Relaxed point defects in Bi2O2S (Pnnm)

Each is one defect in a periodic cell, named by the atoms that it adds and removes. Nearby atoms may have rearranged, and its site needn't be the most stable one. Unless it was free, the lattice is the bulk crystal's, which may come from another functional.

One interstitial P atom (Bi32O32PS16, charge +4, atomic moments summing to 0.8 μB), loosely relaxed in r2SCAN:
81
Lattice="-7.8404 0 7.6979 -7.8404 0 -7.6979 0 -11.9647 0" pbc="T T T"
O -7.672 -9.372 -6.073
O -8.118 -2.852 -5.736
Bi -6.197 -1.689 -5.662
Bi -9.595 -10.431 -5.484
O -5.607 -8.974 -3.854
Bi -8.203 -4.19 -3.888
Bi -4.247 -4.224 -3.861
O -6.15 -3.014 -3.865
O -9.503 -9.002 -3.822
Bi -11.317 -7.701 -3.837
O -10.1 -3.011 -3.841
S -7.875 -0.044 -3.762
S -3.928 -0.047 -3.841
Bi -7.344 -7.642 -3.705
Bi -13.169 -10.329 -2.023
S -5.932 -6.063 -2.021
Bi -2.453 -1.699 -1.968
Bi -9.389 -10.206 -1.852
Bi -5.524 -10.223 -1.89
O -11.47 -8.989 -1.891
O -7.528 -8.962 -1.882
O -3.608 -9.041 -1.936
S -9.801 -6.066 -1.904
S -13.694 -6.05 -1.914
S -2.043 -5.943 -1.895
O -8.124 -3.006 -1.929
O -4.216 -3.027 -1.949
O -12.03 -2.935 -1.936
Bi -10.122 -1.698 -1.909
Bi -6.289 -1.72 -1.862
S -11.665 -11.912 -0.003
S -15.659 -11.794 -0.007
P -15.52 -9.657 -0.006
O -13.873 -9.357 -0.005
O -1.518 -9.336 -0.004
O -9.465 -8.881 0
O -5.542 -8.916 0.002
Bi -3.388 -7.819 0.005
Bi -11.219 -7.555 0.008
Bi -7.391 -7.648 0.015
Bi -15.281 -6.817 0.03
Bi -8.217 -4.248 -0.011
Bi -4.22 -4.245 -0.012
Bi -12.123 -4.122 -0.006
Bi -0.386 -3.926 -0.02
O -6.162 -3.054 0
O -10.074 -3.005 -0.001
O -13.993 -2.877 -0.006
O -2.369 -2.911 -0.001
S -7.838 -0.056 -0.001
S -4.056 -0.102 -0.002
Bi -9.388 -10.204 1.852
Bi -5.523 -10.224 1.879
O -11.474 -8.985 1.895
O -7.529 -8.962 1.896
O -3.602 -9.046 1.938
S -13.668 -6.057 1.93
S -9.81 -6.064 1.898
S -2.024 -5.962 1.9
O -8.125 -3.001 1.922
O -4.213 -3.032 1.943
O -12.034 -2.933 1.926
Bi -10.123 -1.695 1.918
Bi -6.284 -1.724 1.87
Bi -13.175 -10.325 2.014
S -5.939 -6.066 2.043
Bi -2.447 -1.709 1.975
Bi -7.337 -7.647 3.741
O -9.513 -8.995 3.82
Bi -11.328 -7.695 3.847
Bi -4.254 -4.23 3.849
O -10.106 -3.006 3.837
S -7.877 -0.038 3.753
S -3.927 -0.047 3.836
O -5.598 -8.975 3.851
Bi -8.205 -4.191 3.868
O -6.149 -3.02 3.861
Bi -9.599 -10.423 5.478
O -8.118 -2.84 5.713
Bi -6.194 -1.688 5.663
O -7.674 -9.363 6.062

One interstitial Ni atom (Bi32NiO32S16, charge +2, atomic moments summing to 1.7 μB), relaxed in r2SCAN:
81
Lattice="-7.8404 0 7.6979 -7.8404 0 -7.6979 0 -11.9647 0" pbc="T T T"
S -5.868 -6 -5.752
Bi -9.451 -10.168 -5.716
O -7.554 -8.963 -5.717
O -8.146 -3.006 -5.746
Bi -6.251 -1.87 -5.609
S -11.744 -11.926 -3.828
S -7.771 -11.949 -3.84
S -3.906 -11.923 -3.833
O -9.51 -8.939 -3.824
O -5.594 -8.895 -3.756
Bi -11.331 -7.657 -3.814
Bi -7.454 -7.66 -3.757
Bi -8.29 -4.328 -3.838
Bi -4.325 -4.324 -3.789
O -6.173 -3.089 -3.771
O -10.097 -3.039 -3.835
Bi -13.367 -10.135 -2.074
Bi -9.406 -10.241 -1.922
Bi -5.471 -10.243 -1.868
O -11.463 -8.981 -1.92
O -7.564 -8.995 -1.893
O -3.609 -8.981 -1.903
S -13.708 -5.996 -1.919
S -9.761 -6.014 -1.927
S -5.863 -6.001 -1.896
S -1.98 -5.984 -1.924
O -12.055 -3.02 -1.94
O -8.159 -2.993 -1.92
O -4.206 -2.985 -1.912
Bi -10.178 -1.821 -1.939
Bi -6.311 -1.741 -1.872
Bi -2.378 -1.746 -1.909
S -11.641 -11.932 0.022
S -3.899 -11.949 0.016
O -13.431 -8.957 0.018
O -9.533 -9.004 0.022
O -1.66 -8.953 0.02
O -5.587 -8.95 0.023
Bi -11.402 -7.761 0.037
Bi -15.24 -7.697 0.037
Bi -7.467 -7.729 0.035
Bi -3.507 -7.695 0.031
Bi -12.216 -4.311 0.006
Bi -8.265 -4.293 0.01
Bi -4.331 -4.26 0.008
Bi -0.394 -4.25 0.006
O -14.02 -3.049 0.017
O -10.105 -3.032 0.015
O -6.187 -3.027 0.013
O -2.237 -2.986 0.016
Ni -13.71 -0.005 0.018
S -7.833 -0.032 0.018
S -0.099 -0.037 0.016
Bi -5.467 -10.238 1.911
O -7.563 -8.993 1.946
S -5.895 -5.965 1.925
O -8.157 -2.992 1.939
O -4.207 -2.981 1.931
Bi -6.312 -1.732 1.907
Bi -2.38 -1.745 1.948
Bi -9.406 -10.241 1.959
O -11.466 -8.98 1.97
O -3.61 -8.978 1.952
S -9.776 -5.999 1.952
S -1.995 -5.972 1.959
O -12.055 -3.022 1.965
Bi -10.176 -1.819 1.979
Bi -13.369 -10.138 2.116
O -5.596 -8.891 3.801
Bi -7.461 -7.664 3.836
Bi -8.281 -4.331 3.844
Bi -4.335 -4.322 3.796
O -6.177 -3.083 3.804
S -7.78 -11.961 3.873
O -9.513 -8.94 3.866
Bi -11.342 -7.659 3.889
O -10.094 -3.041 3.865
Bi -6.253 -1.869 5.647
Bi -9.453 -10.171 5.754
O -7.554 -8.963 5.763
O -8.145 -3.011 5.77

One interstitial Ni atom (Bi32NiO32S16, charge +4, atomic moments summing to 3.2 μB), loosely relaxed in r2SCAN:
81
Lattice="-7.8404 0 7.6979 -7.8404 0 -7.6979 0 -11.9647 0" pbc="T T T"
O -7.745 -8.996 -5.841
O -8.059 -2.941 -5.768
Bi -6.116 -1.66 -5.758
Bi -9.475 -10.353 -5.731
S -7.894 -11.96 -3.866
O -9.585 -9.005 -3.858
O -5.675 -8.942 -3.948
Bi -11.466 -7.758 -3.874
Bi -7.613 -7.759 -3.885
Bi -8.074 -4.185 -3.863
O -9.995 -3.007 -3.852
O -6.072 -3.025 -3.881
Bi -4.175 -4.198 -3.848
Bi -5.588 -10.288 -2.052
Bi -9.458 -10.259 -1.968
O -7.609 -9.006 -1.986
O -3.759 -9.037 -1.981
O -11.454 -8.97 -1.905
S -9.729 -6.045 -1.889
S -5.797 -6.024 -1.913
S -13.716 -5.939 -1.898
O -8.047 -2.995 -1.944
O -4.118 -3.021 -1.94
O -11.927 -2.933 -1.929
Bi -10.022 -1.69 -1.928
Bi -6.124 -1.741 -1.857
Bi -2.262 -1.732 -1.862
Bi -13.36 -10.123 -1.84
O -5.687 -9.098 -0.01
O -1.945 -9.114 -0.01
O -9.433 -9.023 -0.01
O -13.479 -8.811 -0.003
Bi -3.842 -7.813 0.011
Bi -7.424 -7.734 0.001
Bi -10.999 -7.57 -0.004
Bi -0.397 -7.644 -0.004
Ni -13.553 -6.943 -0.005
Bi -8.124 -4.264 -0.003
Bi -4.251 -4.334 -0.005
Bi -0.25 -4.155 -0.002
Bi -11.953 -4.099 0.002
O -13.9 -2.964 0.01
O -9.965 -2.96 0.007
O -6.078 -3.043 0.005
O -2.163 -3.007 0.008
S -4.093 -0.173 -0.032
S -11.848 -0.086 -0.009
S -7.862 -0.104 -0.02
S -0.125 -0.057 -0.007
Bi -13.362 -10.12 1.817
Bi -9.468 -10.255 1.941
O -11.451 -8.97 1.895
S -1.897 -6.159 1.859
S -9.715 -6.056 1.879
S -5.784 -6.043 1.889
S -13.712 -5.945 1.895
O -8.042 -2.999 1.949
O -4.12 -3.027 1.941
O -11.924 -2.926 1.932
Bi -6.121 -1.757 1.912
Bi -2.251 -1.742 1.898
Bi -5.601 -10.289 2.03
O -7.608 -9.006 1.973
O -3.768 -9.039 1.969
Bi -10.02 -1.693 1.962
S -7.875 -11.957 3.848
O -9.583 -9.005 3.838
S -11.835 -0.019 3.771
O -5.68 -8.951 3.928
Bi -11.47 -7.754 3.871
Bi -7.617 -7.761 3.885
Bi -8.083 -4.19 3.871
Bi -4.165 -4.203 3.851
O -9.991 -3.006 3.859
O -6.07 -3.028 3.885
S -4.029 -0.036 3.921
Bi -9.49 -10.341 5.708
O -7.749 -8.99 5.833
S -9.723 -6.151 5.83
O -8.055 -2.949 5.773
Bi -6.114 -1.664 5.788

One interstitial Ni atom (Bi32NiO32S16), loosely relaxed in r2SCAN:
81
Lattice="-7.8404 0 7.6979 -7.8404 0 -7.6979 0 -11.9647 0" pbc="T T T"
Bi -9.394 -10.21 -5.763
O -7.548 -8.966 -5.754
S -5.884 -5.98 -5.764
O -8.153 -2.987 -5.767
Bi -6.253 -1.779 -5.703
S -7.811 -11.954 -3.866
S -3.953 -0.025 -3.865
O -9.499 -8.936 -3.832
O -5.586 -8.903 -3.785
Bi -11.335 -7.686 -3.837
Bi -7.433 -7.68 -3.793
Bi -8.265 -4.271 -3.845
Bi -4.322 -4.285 -3.815
O -6.168 -3.065 -3.78
O -10.102 -3.029 -3.849
Bi -13.349 -10.182 -1.971
Bi -9.394 -10.228 -1.923
Bi -5.47 -10.226 -1.913
O -11.443 -8.981 -1.914
O -7.55 -8.984 -1.904
O -3.617 -8.984 -1.913
S -13.718 -5.984 -1.917
S -9.773 -5.993 -1.922
S -5.875 -5.993 -1.901
S -1.969 -5.989 -1.919
O -12.052 -2.99 -1.929
O -8.139 -2.988 -1.92
O -4.207 -2.981 -1.91
Bi -10.193 -1.757 -1.917
Bi -6.293 -1.739 -1.903
Bi -2.356 -1.741 -1.915
S -3.892 -11.949 0.008
O -9.506 -8.973 0.008
O -5.582 -8.953 0.007
O -13.411 -8.902 0.006
O -1.659 -8.943 0.008
Bi -15.252 -7.685 0.015
Bi -11.353 -7.719 0.018
Bi -7.432 -7.713 0.019
Bi -3.505 -7.699 0.016
Bi -12.187 -4.282 -0.002
Bi -8.256 -4.262 -0.002
Bi -4.323 -4.255 0.002
Bi -0.4 -4.237 0.001
O -14.023 -3.061 0.007
O -10.101 -3.024 0.009
O -6.174 -3.016 0.008
O -2.253 -2.995 0.009
Ni -13.721 -0.003 0.008
S -11.583 -0.002 0.009
S -7.866 -0.02 0.01
S -0.176 -0.002 0.007
Bi -9.393 -10.229 1.931
Bi -5.467 -10.226 1.92
O -11.443 -8.978 1.937
O -7.549 -8.984 1.929
O -3.616 -8.982 1.937
S -9.775 -5.991 1.937
S -5.881 -5.983 1.918
S -1.975 -5.979 1.936
O -12.053 -2.996 1.939
O -8.14 -2.991 1.929
O -4.209 -2.981 1.921
Bi -10.197 -1.757 1.946
Bi -6.3 -1.741 1.928
Bi -2.359 -1.738 1.94
Bi -13.351 -10.177 1.982
O -9.498 -8.938 3.849
O -5.587 -8.906 3.8
Bi -7.434 -7.686 3.835
Bi -8.263 -4.277 3.842
Bi -4.321 -4.286 3.817
O -6.169 -3.063 3.803
S -7.812 -11.958 3.88
Bi -11.332 -7.686 3.877
O -10.1 -3.034 3.867
S -3.951 -0.016 3.88
Bi -6.257 -1.782 5.731
Bi -9.393 -10.213 5.773
O -7.546 -8.971 5.777
O -8.153 -2.991 5.776

One interstitial Ni atom (Bi32NiO32S16, charge +1, atomic moments summing to 0.9 μB), relaxed in r2SCAN:
81
Lattice="-7.8404 0 7.6979 -7.8404 0 -7.6979 0 -11.9647 0" pbc="T T T"
S -5.868 -6.001 -5.75
Bi -9.425 -10.202 -5.739
O -7.552 -8.973 -5.728
S -9.825 -5.979 -5.745
O -8.143 -3.004 -5.742
Bi -6.253 -1.847 -5.62
S -11.767 -11.95 -3.827
S -7.775 -11.941 -3.834
S -3.916 -11.934 -3.828
O -9.507 -8.944 -3.824
O -5.594 -8.9 -3.76
Bi -11.333 -7.674 -3.827
Bi -7.452 -7.676 -3.774
Bi -8.286 -4.313 -3.829
Bi -4.32 -4.313 -3.786
O -6.17 -3.083 -3.763
O -10.1 -3.037 -3.838
Bi -13.362 -10.155 -2.058
Bi -9.405 -10.242 -1.927
Bi -5.471 -10.243 -1.888
O -11.466 -8.98 -1.924
O -7.565 -8.994 -1.894
O -3.612 -8.986 -1.904
S -13.716 -5.989 -1.916
S -9.774 -6.003 -1.92
S -5.872 -5.993 -1.897
S -1.983 -5.973 -1.919
O -12.057 -3.01 -1.931
O -8.152 -2.994 -1.912
O -4.203 -2.986 -1.902
Bi -10.196 -1.786 -1.919
Bi -6.304 -1.745 -1.868
Bi -2.368 -1.741 -1.897
S -3.902 -11.956 0.018
S -11.604 -11.941 0.018
O -13.431 -8.959 0.014
O -9.531 -8.993 0.016
O -1.659 -8.959 0.015
O -5.589 -8.948 0.017
Bi -11.394 -7.757 0.03
Bi -15.247 -7.706 0.031
Bi -7.465 -7.728 0.03
Bi -3.511 -7.707 0.032
Bi -12.205 -4.294 0.01
Bi -8.262 -4.283 0.009
Bi -4.324 -4.263 0.012
Bi -0.394 -4.247 0.011
O -14.018 -3.038 0.023
O -10.106 -3.026 0.021
O -6.183 -3.032 0.018
O -2.238 -2.995 0.022
Ni -13.713 -0.006 0.018
S -7.844 -0.029 0.017
S -0.144 -0.035 0.019
Bi -9.415 -10.246 1.945
Bi -5.471 -10.238 1.908
O -7.565 -8.994 1.938
O -3.617 -8.982 1.945
S -9.775 -6.004 1.95
S -5.886 -5.977 1.93
O -8.154 -2.989 1.941
O -4.206 -2.985 1.931
Bi -6.306 -1.738 1.924
O -11.465 -8.979 1.962
O -12.055 -3.016 1.968
Bi -10.183 -1.799 1.977
Bi -2.376 -1.745 1.955
Bi -13.361 -10.169 2.071
O -5.598 -8.897 3.795
Bi -7.462 -7.673 3.831
Bi -4.331 -4.309 3.812
O -6.175 -3.078 3.805
S -7.785 -11.956 3.868
O -9.513 -8.944 3.861
Bi -11.348 -7.675 3.881
Bi -8.273 -4.313 3.854
O -10.093 -3.035 3.872
Bi -6.257 -1.83 5.682
Bi -9.438 -10.19 5.755
O -7.552 -8.966 5.763
O -8.145 -3.007 5.777

One interstitial Ni atom (Bi32NiO32S16, charge +3, atomic moments summing to 2.5 μB), loosely relaxed in r2SCAN:
81
Lattice="-7.8404 0 7.6979 -7.8404 0 -7.6979 0 -11.9647 0" pbc="T T T"
O -7.733 -9.006 -5.841
O -8.056 -2.949 -5.767
Bi -9.464 -10.366 -5.722
Bi -6.144 -1.653 -5.75
O -9.576 -9 -3.86
O -5.664 -8.949 -3.947
Bi -11.459 -7.76 -3.878
Bi -7.596 -7.771 -3.893
Bi -8.079 -4.184 -3.858
O -10.001 -3.015 -3.854
O -6.087 -3.012 -3.878
S -7.906 -0.011 -3.858
Bi -4.191 -4.183 -3.845
Bi -5.563 -10.298 -2.058
Bi -9.448 -10.261 -1.967
O -7.592 -9.005 -1.989
O -3.757 -9.032 -1.98
O -11.452 -8.955 -1.905
S -9.733 -6.039 -1.892
S -5.804 -6.01 -1.911
S -13.717 -5.936 -1.893
O -8.051 -3 -1.939
O -4.136 -3.016 -1.935
O -11.953 -2.924 -1.928
Bi -10.027 -1.679 -1.919
Bi -2.276 -1.729 -1.855
Bi -13.314 -10.151 -1.845
Bi -6.149 -1.719 -1.833
O -5.675 -9.104 -0.012
O -1.939 -9.12 -0.01
O -9.422 -9.008 -0.011
O -13.48 -8.822 -0.006
Bi -3.829 -7.824 0.009
Bi -7.405 -7.744 0.001
Bi -0.378 -7.67 -0.001
Bi -10.991 -7.561 -0.003
Ni -13.54 -6.958 -0.009
Bi -8.135 -4.266 -0.002
Bi -4.266 -4.333 -0.002
Bi -0.255 -4.163 -0.004
Bi -11.975 -4.086 0.001
O -13.916 -2.95 0.01
O -9.98 -2.964 0.008
O -6.091 -3.042 0.009
O -2.167 -3.015 0.009
S -7.907 -0.172 -0.019
S -4.089 -0.178 -0.032
S -0.143 -0.087 -0.01
S -11.829 -0.041 -0.012
Bi -13.317 -10.146 1.818
Bi -9.455 -10.26 1.942
O -11.45 -8.956 1.894
S -1.89 -6.163 1.855
S -9.715 -6.053 1.883
S -13.707 -5.951 1.887
S -5.787 -6.032 1.891
O -8.046 -3.002 1.947
O -4.136 -3.019 1.941
O -11.953 -2.917 1.934
Bi -6.149 -1.738 1.9
Bi -2.26 -1.742 1.898
Bi -5.576 -10.305 2.042
O -7.591 -9.006 1.974
O -3.763 -9.038 1.966
Bi -10.03 -1.685 1.96
S -11.821 -11.936 3.779
O -9.575 -8.997 3.837
S -7.889 -0.005 3.835
S -4 -11.943 3.902
O -5.668 -8.957 3.922
Bi -11.462 -7.754 3.87
Bi -7.599 -7.773 3.887
Bi -8.09 -4.188 3.868
Bi -4.181 -4.186 3.851
O -10.001 -3.016 3.859
O -6.084 -3.013 3.884
Bi -9.468 -10.357 5.697
O -7.735 -8.998 5.83
S -9.72 -6.151 5.832
O -8.052 -2.954 5.773
Bi -6.147 -1.65 5.785

One interstitial Co atom (Bi32CoO32S16, charge +3, atomic moments summing to 3.5 μB), loosely relaxed in r2SCAN:
81
Lattice="-7.8404 0 7.6979 -7.8404 0 -7.6979 0 -11.9647 0" pbc="T T T"
S -9.761 -5.995 -5.769
O -8.109 -3.007 -5.78
Bi -9.473 -10.173 -5.726
O -7.564 -8.965 -5.667
Bi -6.21 -1.873 -5.735
Bi -5.553 -10.299 -5.228
O -10.065 -3.016 -3.857
S -7.671 -11.817 -3.829
O -9.535 -8.931 -3.826
Bi -7.557 -7.655 -3.788
Bi -11.345 -7.639 -3.793
Bi -8.227 -4.293 -3.842
Bi -4.345 -4.318 -3.818
O -6.153 -3.026 -3.838
O -5.622 -8.844 -3.675
O -11.561 -9.031 -2.002
O -12.033 -3.025 -1.954
Bi -9.427 -10.249 -1.934
O -7.627 -8.954 -1.875
O -3.586 -8.953 -1.885
S -13.687 -5.964 -1.947
S -9.772 -6.045 -1.946
S -5.934 -5.838 -1.905
O -4.189 -2.963 -1.931
O -8.13 -2.946 -1.939
Bi -10.157 -1.837 -1.944
Bi -2.329 -1.805 -1.901
Bi -6.247 -1.706 -1.911
Bi -5.504 -10.165 -1.767
S -15.663 -11.931 0.002
S -7.766 -11.904 -0.004
S -3.884 -11.925 -0.006
Co -13.691 -11.103 -0.029
O -13.501 -9.163 0.041
O -9.624 -9.016 0.003
O -1.605 -8.943 0.004
O -5.622 -8.812 -0.003
Bi -11.551 -7.909 0.018
Bi -15.239 -7.816 0.024
Bi -7.622 -7.667 0.022
Bi -3.432 -7.643 0.018
Bi -12.164 -4.382 -0.004
Bi -4.392 -4.302 -0.017
Bi -0.37 -4.331 -0.012
Bi -8.191 -4.249 -0.01
O -13.973 -3.063 -0.006
O -10.072 -3.007 -0.007
O -6.178 -2.984 -0.006
O -2.189 -3.011 -0.007
S -11.754 -0.002 -0.001
Bi -5.505 -10.168 1.748
Bi -9.427 -10.24 1.941
O -7.624 -8.95 1.888
O -3.592 -8.952 1.893
S -9.791 -6.027 1.917
S -13.702 -5.941 1.922
S -5.949 -5.834 1.88
O -12.034 -3.018 1.929
O -4.188 -2.963 1.906
O -8.128 -2.945 1.918
Bi -10.16 -1.831 1.941
Bi -2.326 -1.806 1.885
Bi -6.241 -1.712 1.904
O -11.539 -9.024 2.022
O -5.623 -8.859 3.679
S -3.861 -11.855 3.789
S -7.656 -11.804 3.83
O -9.525 -8.928 3.843
Bi -7.544 -7.656 3.848
Bi -11.339 -7.64 3.845
Bi -8.226 -4.298 3.805
Bi -4.339 -4.316 3.785
O -10.059 -3.016 3.84
O -6.151 -3.028 3.821
S -11.701 -11.867 3.893
Bi -5.547 -10.334 5.197
Bi -9.467 -10.176 5.735
O -7.544 -8.973 5.692
Bi -6.208 -1.885 5.733
S -9.746 -6.008 5.754
O -8.107 -3.013 5.756

One interstitial Co atom (Bi32CoO32S16, charge +1, atomic moments summing to 1.9 μB), loosely relaxed in r2SCAN:
81
Lattice="-7.8404 0 7.6979 -7.8404 0 -7.6979 0 -11.9647 0" pbc="T T T"
S -9.759 -5.983 -5.774
O -8.13 -3.018 -5.785
Bi -6.254 -1.846 -5.754
Bi -9.441 -10.197 -5.728
O -7.549 -8.98 -5.692
Bi -5.509 -10.303 -5.307
S -7.684 -11.865 -3.865
O -10.073 -3.007 -3.858
O -9.511 -8.926 -3.836
Bi -7.516 -7.667 -3.8
Bi -11.331 -7.635 -3.816
Bi -8.247 -4.276 -3.818
Bi -4.325 -4.274 -3.824
O -6.152 -3.019 -3.828
O -5.605 -8.829 -3.671
O -11.487 -8.997 -1.991
S -9.771 -5.996 -1.954
O -12.041 -2.999 -1.95
Bi -9.434 -10.233 -1.91
O -3.593 -8.956 -1.88
O -7.613 -8.941 -1.877
S -13.658 -6.004 -1.935
S -5.935 -5.853 -1.901
O -4.195 -2.963 -1.929
O -8.126 -2.938 -1.935
Bi -10.198 -1.773 -1.929
Bi -2.318 -1.785 -1.901
Bi -6.253 -1.693 -1.923
Bi -5.496 -10.161 -1.778
S -11.662 -11.951 -0.019
S -7.798 -11.92 -0.01
S -3.911 -11.935 0
Co -13.8 -11.417 0.029
O -13.458 -9.203 -0.039
O -9.591 -8.991 0.005
O -1.606 -8.957 0.004
O -5.614 -8.825 0.016
Bi -11.548 -7.89 0.027
Bi -15.198 -7.84 0.022
Bi -7.573 -7.663 0.019
Bi -3.427 -7.658 0.018
Bi -12.159 -4.348 -0.021
Bi -4.386 -4.278 -0.019
Bi -0.396 -4.323 -0.016
Bi -8.191 -4.225 -0.024
O -13.988 -3.07 -0.011
O -10.075 -2.999 -0.012
O -6.179 -2.974 -0.007
O -2.216 -3.024 -0.01
S -0.168 -0.102 -0.028
Bi -5.492 -10.161 1.829
Bi -9.427 -10.237 1.932
O -3.585 -8.957 1.901
O -7.61 -8.948 1.9
S -13.654 -6.011 1.898
S -9.789 -5.996 1.933
S -5.935 -5.851 1.885
O -12.041 -3.007 1.921
O -4.195 -2.96 1.905
O -8.131 -2.94 1.907
Bi -10.195 -1.773 1.911
Bi -2.334 -1.777 1.898
Bi -6.269 -1.686 1.924
O -11.502 -8.999 2.005
O -5.603 -8.816 3.69
S -7.709 -11.876 3.83
S -3.856 -11.889 3.787
O -9.523 -8.927 3.836
Bi -7.514 -7.659 3.837
Bi -11.331 -7.636 3.849
Bi -8.251 -4.276 3.78
Bi -4.334 -4.276 3.789
O -10.08 -3.013 3.838
O -6.159 -3.017 3.81
S -11.697 -11.887 3.896
Bi -5.51 -10.257 5.383
Bi -9.451 -10.197 5.733
O -7.558 -8.977 5.694
S -9.763 -5.987 5.76
O -8.132 -3.02 5.757
Bi -6.253 -1.837 5.751

One interstitial Co atom (Bi32CoO32S16, charge +2, atomic moments summing to 2.9 μB), loosely relaxed in r2SCAN:
81
Lattice="-7.8404 0 7.6979 -7.8404 0 -7.6979 0 -11.9647 0" pbc="T T T"
O -7.659 -9.162 -5.795
O -8.126 -2.96 -5.768
S -9.768 -6.053 -5.748
Bi -6.272 -1.71 -5.716
Bi -9.596 -10.294 -5.624
O -5.59 -8.966 -3.863
Bi -7.488 -7.798 -3.943
O -6.167 -3.008 -3.862
S -11.751 -11.93 -3.819
O -9.537 -8.946 -3.816
Bi -11.363 -7.646 -3.839
Bi -8.219 -4.239 -3.835
Bi -4.258 -4.19 -3.829
O -10.093 -3.013 -3.84
S -7.841 -0.061 -3.782
Bi -13.152 -10.288 -2.028
O -3.641 -8.979 -1.97
Bi -9.371 -10.21 -1.875
Bi -5.538 -10.189 -1.918
O -11.429 -8.97 -1.919
O -7.526 -8.963 -1.943
S -13.686 -6.049 -1.899
S -9.831 -5.984 -1.893
S -5.906 -5.946 -1.916
O -8.134 -2.975 -1.929
O -4.202 -2.998 -1.942
O -12.041 -2.938 -1.936
Bi -10.164 -1.69 -1.931
Bi -6.293 -1.701 -1.902
Bi -2.389 -1.725 -1.877
S -11.693 -11.894 -0.005
Co -15.369 -9.939 0.008
O -1.753 -9.263 0.001
O -13.593 -8.967 -0.005
O -9.458 -8.909 -0.006
O -5.564 -8.936 -0.002
Bi -3.355 -7.754 0.007
Bi -11.258 -7.637 0.005
Bi -7.345 -7.622 0.008
Bi -15.02 -7.24 0.007
Bi -4.419 -4.339 -0.009
Bi -12.109 -4.156 -0.004
Bi -8.252 -4.24 -0.013
Bi -0.396 -4.133 -0.005
O -14.02 -2.973 -0.001
O -10.09 -2.97 0.002
O -6.19 -3.033 0.004
O -2.24 -2.973 0.006
S -0.142 -0.168 -0.013
S -4.008 -0.129 0.001
S -7.81 -0.016 -0.004
Bi -9.369 -10.21 1.862
Bi -5.541 -10.193 1.904
O -11.424 -8.97 1.918
O -7.526 -8.961 1.942
S -13.681 -6.036 1.9
S -9.831 -5.993 1.892
S -5.896 -5.958 1.913
O -8.135 -2.978 1.923
O -4.202 -2.997 1.939
O -12.042 -2.936 1.929
Bi -10.157 -1.695 1.949
Bi -6.29 -1.704 1.914
Bi -2.391 -1.726 1.901
Bi -13.145 -10.285 2.021
O -3.644 -8.981 1.976
S -11.756 -11.928 3.813
O -9.535 -8.95 3.81
Bi -8.216 -4.241 3.82
Bi -4.259 -4.197 3.821
O -10.091 -3.013 3.841
S -7.847 -0.058 3.777
O -5.59 -8.965 3.857
Bi -11.354 -7.644 3.856
O -6.169 -3.016 3.863
Bi -7.487 -7.794 3.954
Bi -9.586 -10.295 5.615
S -9.78 -6.055 5.741
Bi -6.272 -1.714 5.728
O -7.66 -9.154 5.799
O -8.129 -2.965 5.758

One interstitial Co atom (Bi32CoO32S16, charge +4, atomic moments summing to 2.6 μB), loosely relaxed in r2SCAN:
81
Lattice="-7.8404 0 7.6979 -7.8404 0 -7.6979 0 -11.9647 0" pbc="T T T"
O -7.683 -9.326 -5.914
O -8.122 -2.914 -5.777
Bi -6.211 -1.711 -5.677
Bi -9.629 -10.354 -5.542
O -5.621 -8.963 -3.872
Bi -8.196 -4.194 -3.855
O -6.149 -3.024 -3.868
S -3.947 -0.039 -3.874
O -9.535 -8.983 -3.811
Bi -11.349 -7.672 -3.847
Bi -4.233 -4.198 -3.835
O -10.092 -3.006 -3.844
S -7.879 -0.095 -3.789
S -11.776 -0.036 -3.832
Bi -7.409 -7.677 -3.739
Bi -13.202 -10.273 -2.012
O -3.642 -9.005 -1.984
S -5.946 -6.058 -2.025
Bi -2.4 -1.707 -1.951
Bi -9.419 -10.193 -1.88
Bi -5.525 -10.203 -1.906
O -11.45 -8.977 -1.896
O -7.54 -8.969 -1.912
S -13.661 -6.046 -1.908
S -9.78 -6.044 -1.911
S -2.001 -6.03 -1.914
O -8.121 -2.992 -1.931
O -4.183 -3.017 -1.929
O -12.028 -2.94 -1.934
Bi -10.145 -1.672 -1.909
Bi -6.313 -1.683 -1.872
S -15.651 -11.895 -0.003
S -11.699 -11.939 -0.002
Co -15.533 -9.694 -0.018
O -1.725 -9.312 -0.015
O -13.747 -9.073 -0.015
O -5.572 -8.954 -0.001
O -9.453 -8.904 -0.003
Bi -3.324 -7.741 -0.001
Bi -11.176 -7.558 0.001
Bi -7.359 -7.647 0.022
Bi -15.018 -7.041 0.023
Bi -8.217 -4.244 -0.01
Bi -4.275 -4.223 -0.002
Bi -12.092 -4.121 -0.001
Bi -0.392 -4.058 -0.007
O -10.069 -2.991 0.002
O -6.161 -3.038 0.003
O -2.278 -2.955 0.005
O -14.007 -2.946 0
S -7.831 -0.103 0.003
S -3.99 -0.081 -0.003
Bi -9.424 -10.195 1.863
Bi -5.517 -10.208 1.884
O -11.459 -8.972 1.891
O -7.541 -8.975 1.925
S -13.65 -6.032 1.926
S -9.791 -6.035 1.902
S -1.994 -6.032 1.909
O -8.122 -2.995 1.928
O -4.181 -3.02 1.931
O -12.029 -2.939 1.933
Bi -10.143 -1.673 1.932
Bi -6.319 -1.683 1.894
Bi -13.217 -10.258 1.994
O -3.634 -9.007 1.977
S -5.958 -6.058 2.05
Bi -2.401 -1.706 1.967
O -9.547 -8.982 3.799
Bi -11.355 -7.665 3.85
Bi -7.407 -7.709 3.788
Bi -8.194 -4.207 3.836
Bi -4.238 -4.203 3.827
O -10.091 -3.007 3.848
S -7.892 -0.106 3.779
O -5.606 -8.971 3.863
O -6.151 -3.032 3.877
Bi -9.643 -10.361 5.52
Bi -6.212 -1.721 5.696
O -8.124 -2.918 5.772
O -7.687 -9.332 5.875
